Relaxed structures from a DFT study of the reaction TaCl5 → TaCl4* + Cl* (dissociative adsorption) on bare W(110)

They can include metastable forms and reference structures, such as a clean host or a free molecule. Learned potentials proposed many of the starting structures, and made any amorphous part.

A slab (Cl5TaW64), relaxed in r2SCAN+rVV10 with the first 32 atoms held:
70
Lattice="10.9511 0 0 -3.6504 10.3248 0 0 0 27.5" pbc="T T F"
W 0.913 1.291 6
W 3.65 1.291 6
W 6.388 1.291 6
W 9.126 1.291 6
W 0 3.872 6
W 2.738 3.872 6
W 5.475 3.872 6
W 8.213 3.872 6
W -0.913 6.453 6
W 1.825 6.453 6
W 4.563 6.453 6
W 7.301 6.453 6
W -1.825 9.034 6
W 0.913 9.034 6
W 3.65 9.034 6
W 6.388 9.034 6
W 0 0 8.235
W 2.738 0 8.235
W 5.476 0 8.235
W 8.213 0 8.235
W -0.913 2.581 8.235
W 1.825 2.581 8.235
W 4.563 2.581 8.235
W 7.301 2.581 8.235
W -1.825 5.162 8.235
W 0.913 5.162 8.235
W 3.65 5.162 8.235
W 6.388 5.162 8.235
W -2.738 7.744 8.235
W 0 7.744 8.235
W 2.738 7.744 8.235
W 5.475 7.744 8.235
W 0.908 1.281 10.459
W 3.635 1.3 10.486
W 6.368 1.305 10.484
W 9.111 1.295 10.469
W 0.014 3.862 10.48
W 2.736 3.876 10.483
W 5.463 3.883 10.493
W 8.215 3.87 10.469
W -0.898 6.439 10.475
W 1.839 6.452 10.481
W 4.582 6.474 10.469
W 7.305 6.452 10.479
W -1.82 9.024 10.467
W 0.909 9.04 10.477
W 3.647 9.041 10.481
W 6.39 9.054 10.468
W 5.466 0.015 12.637
W 7.286 2.578 12.632
W 9.98 2.567 12.609
W 6.469 5.13 12.636
W -1.821 5.17 12.625
W -2.716 7.733 12.618
W -0.006 7.745 12.629
W 2.682 7.792 12.63
W 5.457 7.774 12.646
W -0.908 10.284 12.623
W 4.535 10.307 12.638
W 7.278 10.292 12.581
W 1.781 2.523 12.681
W 3.634 5.2 12.712
W 4.515 2.6 12.784
W 0.955 5.135 12.776
Cl 5.281 6.133 14.515
Ta 2.665 4.038 14.962
Cl 1.393 2.001 15.124
Cl 0.477 5.198 15.208
Cl 4.644 2.62 15.283
Cl 3.257 5.249 16.862

A slab (Cl5TaW64), relaxed in r2SCAN+rVV10 with the first 32 atoms held:
70
Lattice="10.9511 0 0 -3.6504 10.3248 0 0 0 27.5" pbc="T T F"
W 0.913 1.291 6
W 3.65 1.291 6
W 6.388 1.291 6
W 9.126 1.291 6
W 0 3.872 6
W 2.738 3.872 6
W 5.475 3.872 6
W 8.213 3.872 6
W -0.913 6.453 6
W 1.825 6.453 6
W 4.563 6.453 6
W 7.301 6.453 6
W -1.825 9.034 6
W 0.913 9.034 6
W 3.65 9.034 6
W 6.388 9.034 6
W 0 0 8.235
W 2.738 0 8.235
W 5.476 0 8.235
W 8.213 0 8.235
W -0.913 2.581 8.235
W 1.825 2.581 8.235
W 4.563 2.581 8.235
W 7.301 2.581 8.235
W -1.825 5.162 8.235
W 0.913 5.162 8.235
W 3.65 5.162 8.235
W 6.388 5.162 8.235
W -2.738 7.744 8.235
W 0 7.744 8.235
W 2.738 7.744 8.235
W 5.475 7.744 8.235
W 8.221 3.896 10.449
W 0.892 1.285 10.459
W 3.641 1.285 10.49
W 6.361 1.284 10.487
W 9.128 1.291 10.471
W 0.013 3.868 10.475
W 2.742 3.866 10.488
W 5.479 3.877 10.496
W -0.91 6.456 10.483
W 1.83 6.455 10.481
W 4.582 6.452 10.468
W 7.298 6.456 10.474
W -1.829 9.032 10.479
W 0.906 9.038 10.478
W 3.642 9.043 10.488
W 6.38 9.038 10.471
W 7.361 2.654 12.557
W -1.82 5.2 12.594
W 0.858 5.204 12.638
W 3.626 5.198 12.643
W 2.722 7.72 12.61
W 5.47 7.716 12.62
W 8.191 7.75 12.636
W 0.004 7.761 12.643
W -0.913 10.318 12.633
W 7.279 10.32 12.622
W -0.883 2.558 12.677
W 1.766 2.555 12.662
W 4.575 10.27 12.662
W 5.449 0.042 12.75
W 4.561 2.541 12.754
W 6.363 5.16 12.793
Cl 3.056 3.625 14.509
Ta 6.178 2.287 14.908
Cl 8.668 2.702 14.855
Cl 3.215 10.2 14.912
Cl 6.181 4.735 15.31
Cl 4.774 1.815 16.698

A slab (Cl5TaW64), relaxed in r2SCAN+rVV10 with the first 32 atoms held:
70
Lattice="10.9511 0 0 -3.6504 10.3248 0 0 0 27.5" pbc="T T F"
W 0.913 1.291 6
W 3.65 1.291 6
W 6.388 1.291 6
W 9.126 1.291 6
W 0 3.872 6
W 2.738 3.872 6
W 5.475 3.872 6
W 8.213 3.872 6
W -0.913 6.453 6
W 1.825 6.453 6
W 4.563 6.453 6
W 7.301 6.453 6
W -1.825 9.034 6
W 0.913 9.034 6
W 3.65 9.034 6
W 6.388 9.034 6
W 0 0 8.235
W 2.738 0 8.235
W 5.476 0 8.235
W 8.213 0 8.235
W -0.913 2.581 8.235
W 1.825 2.581 8.235
W 4.563 2.581 8.235
W 7.301 2.581 8.235
W -1.825 5.162 8.235
W 0.913 5.162 8.235
W 3.65 5.162 8.235
W 6.388 5.162 8.235
W -2.738 7.744 8.235
W 0 7.744 8.235
W 2.738 7.744 8.235
W 5.475 7.744 8.235
W 3.643 1.267 10.449
W 0.9 1.294 10.474
W 6.385 1.286 10.496
W 9.122 1.297 10.488
W 0.02 3.878 10.459
W 2.736 3.871 10.471
W 5.502 3.879 10.487
W 8.223 3.878 10.49
W 1.833 6.449 10.471
W 4.571 6.444 10.488
W 7.307 6.449 10.477
W -0.909 6.456 10.479
W -1.828 9.031 10.483
W 0.915 9.032 10.474
W 3.631 9.035 10.468
W 6.383 9.032 10.481
W 4.503 2.508 12.556
W -1.826 5.169 12.633
W 0.935 5.167 12.622
W 0.022 7.737 12.635
W 8.209 7.726 12.643
W 2.743 7.771 12.619
W 5.49 7.767 12.61
W -3.595 10.283 12.638
W -0.917 10.288 12.594
W 4.588 10.29 12.643
W -0.854 2.608 12.662
W 1.796 2.604 12.677
W 3.639 5.217 12.662
W 5.501 0.003 12.793
W 7.302 2.622 12.753
W 6.414 5.12 12.75
Cl 8.809 1.539 14.509
Cl 3.195 2.461 14.855
Ta 5.686 2.875 14.908
Cl 5 5.287 14.912
Cl 5.68 0.428 15.309
Cl 7.088 3.344 16.7

A slab (Cl5TaW64), relaxed in r2SCAN+rVV10 with the first 32 atoms held:
70
Lattice="10.9511 0 0 -3.6504 10.3248 0 0 0 27.5" pbc="T T F"
W 0.913 1.291 6
W 3.65 1.291 6
W 6.388 1.291 6
W 9.126 1.291 6
W 0 3.872 6
W 2.738 3.872 6
W 5.476 3.872 6
W 8.213 3.872 6
W -0.913 6.453 6
W 1.825 6.453 6
W 4.563 6.453 6
W 7.301 6.453 6
W -1.825 9.034 6
W 0.913 9.034 6
W 3.65 9.034 6
W 6.388 9.034 6
W 0 0 8.235
W 2.738 0 8.235
W 5.476 0 8.235
W 8.213 0 8.235
W -0.913 2.581 8.235
W 1.825 2.581 8.235
W 4.563 2.581 8.235
W 7.301 2.581 8.235
W -1.825 5.162 8.235
W 0.913 5.162 8.235
W 3.65 5.162 8.235
W 6.388 5.162 8.235
W -2.738 7.744 8.235
W 0 7.744 8.235
W 2.738 7.744 8.235
W 5.476 7.744 8.235
W 0.901 1.292 10.466
W 3.643 1.283 10.459
W 6.374 1.3 10.48
W 9.108 1.3 10.474
W 0.006 3.87 10.477
W 2.752 3.861 10.486
W 5.48 3.871 10.483
W 8.208 3.884 10.481
W 1.846 6.439 10.483
W 4.577 6.445 10.492
W -0.905 6.452 10.48
W 7.314 6.478 10.468
W -1.807 9.042 10.468
W 0.921 9.022 10.469
W 3.649 9.035 10.469
W 6.386 9.038 10.479
W 8.22 0.007 12.625
W 10.934 0.017 12.617
W -0.909 2.576 12.629
W 1.785 2.572 12.623
W -1.761 5.125 12.629
W 0.93 5.158 12.637
W -2.703 7.736 12.646
W -0.008 7.712 12.638
W 2.739 7.728 12.632
W 5.418 7.809 12.636
W -0.936 10.293 12.581
W 1.831 10.265 12.609
W 4.523 2.52 12.681
W 6.429 5.159 12.711
W 7.261 2.612 12.776
W 3.685 5.123 12.784
Cl 6.759 7.024 14.515
Ta 5.657 3.859 14.962
Cl 4.159 1.981 15.124
Cl 7.479 2.182 15.208
Cl 3.66 5.252 15.282
Cl 6.597 4.822 16.864

A slab (Cl5TaW64), relaxed in r2SCAN+rVV10 with the first 32 atoms held:
70
Lattice="10.9511 0 0 -3.6504 10.3248 0 0 0 27.5" pbc="T T F"
W 0.913 1.291 6
W 3.65 1.291 6
W 6.388 1.291 6
W 9.126 1.291 6
W 0 3.872 6
W 2.738 3.872 6
W 5.475 3.872 6
W 8.213 3.872 6
W -0.913 6.453 6
W 1.825 6.453 6
W 4.563 6.453 6
W 7.301 6.453 6
W -1.825 9.034 6
W 0.913 9.034 6
W 3.65 9.034 6
W 6.388 9.034 6
W 0 0 8.235
W 2.738 0 8.235
W 5.476 0 8.235
W 8.213 0 8.235
W -0.913 2.581 8.235
W 1.825 2.581 8.235
W 4.563 2.581 8.235
W 7.301 2.581 8.235
W -1.825 5.162 8.235
W 0.913 5.162 8.235
W 3.65 5.162 8.235
W 6.388 5.162 8.235
W -2.738 7.744 8.235
W 0 7.744 8.235
W 2.738 7.744 8.235
W 5.475 7.744 8.235
W 0.893 9.012 10.444
W 0.913 1.291 10.486
W 3.657 1.288 10.493
W 6.391 1.294 10.467
W 9.117 1.301 10.48
W 0.017 3.869 10.472
W 2.757 3.869 10.48
W 5.49 3.863 10.498
W 8.223 3.891 10.455
W 1.835 6.445 10.482
W -0.914 6.454 10.481
W 4.555 6.457 10.49
W 7.29 6.462 10.476
W -1.845 9.04 10.472
W 3.64 9.033 10.486
W 6.363 9.041 10.465
W -0.911 2.627 12.605
W 0.924 5.144 12.641
W -1.814 5.188 12.595
W 3.648 5.154 12.64
W 6.367 5.203 12.635
W -0.041 7.737 12.594
W 8.195 7.749 12.63
W 5.476 7.757 12.631
W -0.91 10.277 12.634
W 1.788 10.278 12.629
W 8.233 0.038 12.718
W 10.934 0.013 12.653
W 1.812 2.603 12.664
W 7.331 2.635 12.715
W 2.75 7.716 12.68
W 4.596 2.552 12.769
Cl 1.49 0.863 14.57
Ta 6.409 1.132 14.8
Cl 1.805 9.083 14.94
Cl 7.673 3.181 15.209
Cl 4.45 2.433 15.349
Cl 4.805 10.236 15.266

A slab (Cl5TaW64), relaxed in r2SCAN+rVV10 with the first 32 atoms held:
70
Lattice="10.9511 0 0 -3.6504 10.3248 0 0 0 27.5" pbc="T T F"
W 0.913 1.291 6
W 3.65 1.291 6
W 6.388 1.291 6
W 9.126 1.291 6
W 0 3.872 6
W 2.738 3.872 6
W 5.475 3.872 6
W 8.213 3.872 6
W -0.913 6.453 6
W 1.825 6.453 6
W 4.563 6.453 6
W 7.301 6.453 6
W -1.825 9.034 6
W 0.913 9.034 6
W 3.65 9.034 6
W 6.388 9.034 6
W 0 0 8.235
W 2.738 0 8.235
W 5.476 0 8.235
W 8.213 0 8.235
W -0.913 2.581 8.235
W 1.825 2.581 8.235
W 4.563 2.581 8.235
W 7.301 2.581 8.235
W -1.825 5.162 8.235
W 0.913 5.162 8.235
W 3.65 5.162 8.235
W 6.388 5.162 8.235
W -2.738 7.744 8.235
W 0 7.744 8.235
W 2.738 7.744 8.235
W 5.475 7.744 8.235
W 8.227 3.893 10.448
W 0.913 1.289 10.49
W 3.658 1.284 10.5
W 6.387 1.289 10.475
W 9.115 1.296 10.484
W 0.019 3.867 10.469
W 2.756 3.866 10.476
W 5.489 3.867 10.489
W 1.836 6.443 10.473
W -0.911 6.455 10.479
W 4.562 6.454 10.48
W 7.291 6.464 10.475
W -1.844 9.041 10.478
W 0.895 9.018 10.451
W 3.635 9.042 10.487
W 6.359 9.044 10.472
W -0.906 2.622 12.605
W 0.928 5.141 12.64
W -1.807 5.189 12.589
W 3.652 5.152 12.632
W 6.367 5.213 12.627
W -0.024 7.726 12.591
W 2.744 7.696 12.624
W 8.196 7.744 12.629
W 5.472 7.756 12.629
W -0.909 10.27 12.639
W 10.919 0.012 12.658
W 1.81 2.604 12.661
W 7.34 2.646 12.684
W 1.79 10.266 12.693
W 8.201 0.036 12.758
W 4.603 2.571 12.753
Cl 1.494 0.868 14.57
Ta 6.39 1.292 14.828
Cl 7.727 3.309 15.174
Cl 1.444 9.606 15.221
Cl 4.442 2.661 15.302
Cl 4.72 10.295 15.306

A slab (Cl5TaW64), relaxed in r2SCAN+rVV10 with the first 32 atoms held:
70
Lattice="10.9511 0 0 -3.6504 10.3248 0 0 0 27.5" pbc="T T F"
W 0.913 1.291 6
W 3.65 1.291 6
W 6.388 1.291 6
W 9.126 1.291 6
W 0 3.872 6
W 2.738 3.872 6
W 5.475 3.872 6
W 8.213 3.872 6
W -0.913 6.453 6
W 1.825 6.453 6
W 4.563 6.453 6
W 7.301 6.453 6
W -1.825 9.034 6
W 0.913 9.034 6
W 3.65 9.034 6
W 6.388 9.034 6
W 0 0 8.235
W 2.738 0 8.235
W 5.476 0 8.235
W 8.213 0 8.235
W -0.913 2.581 8.235
W 1.825 2.581 8.235
W 4.563 2.581 8.235
W 7.301 2.581 8.235
W -1.825 5.162 8.235
W 0.913 5.162 8.235
W 3.65 5.162 8.235
W 6.388 5.162 8.235
W -2.738 7.744 8.235
W 0 7.744 8.235
W 2.738 7.744 8.235
W 5.475 7.744 8.235
W 4.587 6.478 10.449
W 0.909 1.285 10.465
W 3.637 1.301 10.486
W 6.372 1.3 10.484
W 9.115 1.29 10.464
W 0.016 3.864 10.483
W 2.737 3.871 10.481
W 5.473 3.868 10.468
W 8.217 3.871 10.476
W -0.899 6.447 10.484
W 1.835 6.455 10.469
W 7.308 6.45 10.489
W -1.81 9.03 10.461
W 0.913 9.039 10.475
W 3.647 9.038 10.474
W 6.399 9.036 10.492
W 5.478 0.002 12.628
W 7.305 2.592 12.628
W 9.998 2.567 12.623
W -1.77 5.127 12.624
W 6.426 5.145 12.64
W 3.663 5.188 12.618
W -0.009 7.735 12.625
W 2.738 7.75 12.628
W -0.909 10.277 12.62
W 4.557 10.322 12.639
W 7.281 10.308 12.591
W 1.796 2.518 12.703
W -2.706 7.73 12.675
W 5.421 7.775 12.652
W 4.542 2.606 12.765
W 0.954 5.154 12.774
Cl 6.732 6.846 14.551
Ta 2.922 4.138 14.926
Cl 1.516 2.137 15.142
Cl 4.748 2.531 15.265
Cl 0.784 5.303 15.271
Cl 3.96 5.645 16.333

A slab (Cl5TaW64), relaxed in r2SCAN+rVV10 with the first 32 atoms held:
70
Lattice="10.9511 0 0 -3.6504 10.3248 0 0 0 27.5" pbc="T T F"
W 0.913 1.291 6
W 3.65 1.291 6
W 6.388 1.291 6
W 9.126 1.291 6
W 0 3.872 6
W 2.738 3.872 6
W 5.476 3.872 6
W 8.213 3.872 6
W -0.913 6.453 6
W 1.825 6.453 6
W 4.563 6.453 6
W 7.301 6.453 6
W -1.825 9.034 6
W 0.913 9.034 6
W 3.65 9.034 6
W 6.388 9.034 6
W 0 0 8.235
W 2.738 0 8.235
W 5.476 0 8.235
W 8.213 0 8.235
W -0.913 2.581 8.235
W 1.825 2.581 8.235
W 4.563 2.581 8.235
W 7.301 2.581 8.235
W -1.825 5.162 8.235
W 0.913 5.162 8.235
W 3.65 5.162 8.235
W 6.388 5.162 8.235
W -2.738 7.744 8.235
W 0 7.744 8.235
W 2.738 7.744 8.235
W 5.476 7.744 8.235
W 8.226 3.897 10.438
W 0.917 1.29 10.478
W 3.664 1.279 10.486
W 6.387 1.289 10.476
W 9.122 1.298 10.475
W 0.007 3.866 10.476
W 2.746 3.858 10.48
W 5.477 3.877 10.489
W 1.83 6.44 10.471
W -0.909 6.457 10.474
W 4.562 6.457 10.494
W 7.291 6.464 10.483
W -1.834 9.036 10.473
W 0.908 9.027 10.461
W 3.641 9.045 10.486
W 6.371 9.054 10.476
W -0.901 2.589 12.627
W 1.829 2.584 12.628
W 7.321 2.607 12.621
W 0.926 5.153 12.643
W 9.115 5.158 12.617
W -0.023 7.715 12.599
W 2.692 7.735 12.614
W 8.212 7.743 12.633
W -0.958 10.321 12.624
W 7.298 10.32 12.624
W 6.448 5.143 12.655
W 3.617 5.177 12.662
W 5.46 7.77 12.662
W 1.787 10.278 12.705
W 8.193 0.014 12.77
W 4.582 2.554 12.756
Cl 5.15 6.046 14.559
Ta 6.585 1.584 14.936
Cl 1.524 9.907 15.145
Cl 4.433 2.716 15.257
Cl 4.741 10.28 15.274
Cl 7.628 3.073 16.351
